Relaxed structures from a DFT study of these cases:
- the reaction Al* + TMEDA(g) → Al(TMEDA)* (TMEDA = tetramethylethylenediamine) at a top Al atom (originally bonded to 3 O and 3 F) on fluorinated α-Al2O3(0001), with 15.3 F per nm²
- the reaction Al(TMEDA)* + 3 F* → Al vacancy + AlF3(TMEDA)(g) (TMEDA = tetramethylethylenediamine) at a top Al atom (originally bonded to 3 O and 3 F) on fluorinated α-Al2O3(0001), with 15.3 F per nm²
- the reaction Al* + 3 F* → Al vacancy + AlF3(g) at a top Al atom (originally bonded to 3 O and 3 F) on fluorinated α-Al2O3(0001), with 15.3 F per nm²
- the reaction Al* + 3 F* + TMEDA(g) → Al vacancy + AlF3(TMEDA)(g) (TMEDA = tetramethylethylenediamine) at a top Al atom (originally bonded to 3 O and 3 F) on fluorinated α-Al2O3(0001), with 15.3 F per nm²
- a top Al atom (originally bonded to 3 O and 3 F) carrying 1 TMEDA (TMEDA = tetramethylethylenediamine) on fluorinated α-Al2O3(0001), with 15.3 F per nm²

They can include metastable forms and reference structures, such as a clean host or a free molecule. Learned potentials proposed many of the starting structures, and made any amorphous part.

A slab (Al42C6F42H16N2O42), relaxed in r2SCAN+rVV10 with the first 28 atoms held:
150
Lattice="12.5758 0 0 -6.2879 10.891 0 0 0 25" pbc="T T F"
F 10.91 0.639 6
F 1.387 1.123 6.001
F 3.873 1.349 6.001
F 6.419 2.195 6.001
F 9.472 2.679 6
F -0.618 2.905 6
F 1.928 3.751 6
F 4.981 4.235 6
F 7.466 4.461 6
F -2.563 5.307 6
F 0.489 5.791 6
F 2.975 6.017 6
F 5.521 6.863 6
F -4.002 7.347 6
F -1.516 7.573 6
F 1.03 8.419 6.001
F 4.082 8.903 6
F 6.568 9.129 6
F -3.462 9.975 6
F -0.409 10.459 6
F 2.077 10.684 6
Al 5.391 1.038 6.824
Al 0.899 2.593 6.824
Al 8.984 4.149 6.824
Al 4.492 5.705 6.824
Al 0.001 7.261 6.824
Al -4.491 8.817 6.824
Al 3.594 10.373 6.824
Al 6.289 3.63 7.147
Al 1.8 5.185 7.146
Al -2.696 6.743 7.147
Al 0.899 9.857 7.146
Al 2.67 0.513 7.166
Al 10.799 2.054 7.163
Al 5.396 8.324 7.163
O 9.57 0.929 8.032
O 2.309 2.138 8.037
O 6.983 7.83 8.04
O 4.276 0.08 8.077
O 6.768 0.555 8.069
O -0.201 1.64 8.081
O 5.119 2.483 8.073
O 7.868 3.192 8.071
O 10.37 3.665 8.072
O 0.631 4.051 8.065
O 3.386 4.753 8.071
O 5.88 5.217 8.069
O 8.713 5.585 8.068
O -1.109 6.299 8.071
O 1.388 6.78 8.072
O 4.217 7.147 8.074
O -3.094 8.325 8.067
O -0.277 8.703 8.071
O 2.467 9.408 8.066
O 4.971 9.892 8.081
O -4.767 10.246 8.086
Al 8.082 1.553 8.861
Al 3.595 3.116 8.866
Al -0.89 4.657 8.859
Al 7.19 6.224 8.853
Al 2.699 7.786 8.868
Al -1.805 9.336 8.866
Al 0.001 0.002 9.13
Al 5.381 1.043 9.425
Al 0.914 2.576 9.403
Al 8.987 4.137 9.42
Al 4.498 5.711 9.42
Al 0.002 7.263 9.422
Al -4.513 8.824 9.409
Al 3.597 10.386 9.395
O 8.344 0.109 10.237
O 11.112 0.494 10.175
O 1.173 1.014 10.194
O 9.202 2.514 10.247
O -0.603 3.223 10.247
O 2.213 3.613 10.242
O 5.799 6.708 10.243
O 8.31 7.175 10.238
O 6.582 9.383 10.217
O 3.872 1.674 10.258
O 6.693 2.041 10.253
O 4.713 4.082 10.255
O 7.468 4.774 10.252
O -2.289 5.142 10.251
O 0.215 5.634 10.257
O 2.98 6.342 10.254
O -1.514 7.893 10.252
O 1.304 8.261 10.259
O 3.798 8.759 10.257
O -3.199 9.81 10.267
O -0.69 10.305 10.254
Al 2.597 0.527 11.111
Al 10.845 1.975 11.078
Al 1.805 5.191 11.147
Al -2.691 6.739 11.14
Al 5.42 8.387 11.086
Al 6.292 3.629 11.16
Al 0.898 9.86 11.154
Al 8.105 1.557 11.446
Al -0.903 4.648 11.443
Al 7.177 6.231 11.431
Al 3.595 3.107 11.454
Al 2.712 7.787 11.462
Al -1.806 9.362 11.454
F 7.087 0.409 12.331
F 9.618 1.222 12.311
F 2.559 1.974 12.34
F 5.103 2.818 12.334
F 7.607 3.01 12.329
F -1.882 3.457 12.308
F 0.607 4.365 12.334
F 3.099 4.564 12.332
F 6.179 5.081 12.33
F 8.676 5.951 12.336
F -1.405 6.095 12.33
F 1.701 6.624 12.332
F 4.239 7.522 12.314
F 6.691 7.711 12.3
F -2.792 8.175 12.326
F -0.3 9.057 12.331
F 2.202 9.237 12.338
F -2.343 10.8 12.327
F -0.456 1.413 12.384
F -4.769 10.647 12.537
F 5.21 9.765 12.565
Al 6.284 10.877 13.29
H -4.525 8.136 13.79
H 0.422 2.868 13.971
H 10.672 2.484 14.092
H 5.746 7.879 14.271
H -3.612 9.499 14.426
C -4.417 8.799 14.633
H 10.014 1.033 14.86
N -0.451 1.191 14.934
C 10.772 1.812 14.933
H 1.575 1.871 14.853
C 0.567 2.285 14.875
N 6.896 9.549 14.856
C 5.802 8.571 15.105
H 4.84 9.075 15.184
H -4.185 8.219 15.533
H 0.454 2.927 15.753
H 10.643 2.368 15.867
H 6.007 8.024 16.03
H -4.511 10.886 15.954
C -5.464 10.367 16.07
C 12.27 0.453 16.208
H 5.044 10.826 16.404
H -5.384 9.72 16.95
H -0.136 1.156 17.029
